Relaxed crystal structures

ReSeS (P-1), relaxed in vdW-DF3-opt2:
{"group": "P-1", "cell": {"a": 6.471, "b": 6.574, "c": 7.079, "alpha": 62.36, "beta": 75.12, "gamma": 61.6}, "sites": [["Re", "2i", 0.01, 0.2851, 0.0027], ["Re", "2i", 0.4373, 0.3128, 0.0111], ["Se", "2i", 0.1278, 0.2998, 0.3038], ["Se", "2i", 0.3684, 0.1773, 0.7637], ["S", "2i", 0.1767, 0.8167, 0.1815], ["S", "2i", 0.3285, 0.7224, 0.7505]]}

ReTeS (F-43m), relaxed in vdW-DF3-opt2:
{"group": "F-43m", "cell": {"a": 10.083}, "sites": [["Re", "16e", 0.0977, 0.0977, 0.0977], ["S", "16e", 0.8697, 0.8697, 0.8697], ["Te", "16e", 0.3735, 0.3735, 0.3735]]}

OsTeS (P213), relaxed in vdW-DF3-opt2:
{"group": "P2_13", "cell": {"a": 6.057}, "sites": [["Os", "4a", 0.9832, 0.9832, 0.9832], ["Te", "4a", 0.6264, 0.6264, 0.6264], ["S", "4a", 0.3811, 0.3811, 0.3811]]}

IrSbS (P213), relaxed in vdW-DF3-opt2:
{"group": "P2_13", "cell": {"a": 6.074}, "sites": [["Ir", "4a", 0.986, 0.986, 0.986], ["Sb", "4a", 0.6236, 0.6236, 0.6236], ["S", "4a", 0.3832, 0.3832, 0.3832]]}

BiIrS (P213), relaxed in vdW-DF3-opt2:
{"group": "P2_13", "cell": {"a": 6.187}, "sites": [["Ir", "4a", 0.9758, 0.9758, 0.9758], ["Bi", "4a", 0.6303, 0.6303, 0.6303], ["S", "4a", 0.3824, 0.3824, 0.3824]]}

OsSbS (P21/c), relaxed in vdW-DF3-opt2:
{"group": "P2_1/c", "cell": {"a": 6.26, "b": 6.176, "c": 6.266, "beta": 111.79}, "sites": [["Os", "4e", 0.2962, 0.0141, 0.3021], ["Sb", "4e", 0.1488, 0.6309, 0.3721], ["S", "4e", 0.3529, 0.3667, 0.1804]]}

BiIrS (Pca21), relaxed in vdW-DF3-opt2:
{"group": "Pca2_1", "cell": {"a": 6.203, "b": 6.185, "c": 6.202}, "sites": [["Ir", "4a", 0.979, 0.2802, 0.008], ["Bi", "4a", 0.6254, 0.8667, 0.6267], ["S", "4a", 0.3801, 0.6208, 0.3801]]}

TlAuS (Cmcm), relaxed in vdW-DF3-opt2:
{"group": "Cmcm", "cell": {"a": 6.326, "b": 7.542, "c": 6.707}, "sites": [["Au", "4a", 0, 0, 0], ["S", "4c", 0, 0.2152, 0.25], ["Tl", "4c", 0, 0.645, 0.25]]}

PtSnS (Pca21), relaxed in vdW-DF3-opt2:
{"group": "Pca2_1", "cell": {"a": 6.172, "b": 6.171, "c": 6.151}, "sites": [["Pt", "4a", 0.9911, 0.2665, 0.002], ["Sn", "4a", 0.6179, 0.8672, 0.6158], ["S", "4a", 0.3799, 0.6271, 0.3794]]}

LuIrS (F-43m), relaxed in vdW-DF3-opt2:
{"group": "F-43m", "cell": {"a": 6.148}, "sites": [["Lu", "4a", 0, 0, 0], ["S", "4b", 0.5, 0.5, 0.5], ["Ir", "4c", 0.25, 0.25, 0.25]]}

IrAsS (P213), relaxed in vdW-DF3-opt2:
{"group": "P2_13", "cell": {"a": 5.819}, "sites": [["Ir", "4a", 0.9959, 0.9959, 0.9959], ["As", "4a", 0.6182, 0.6182, 0.6182], ["S", "4a", 0.3866, 0.3866, 0.3866]]}
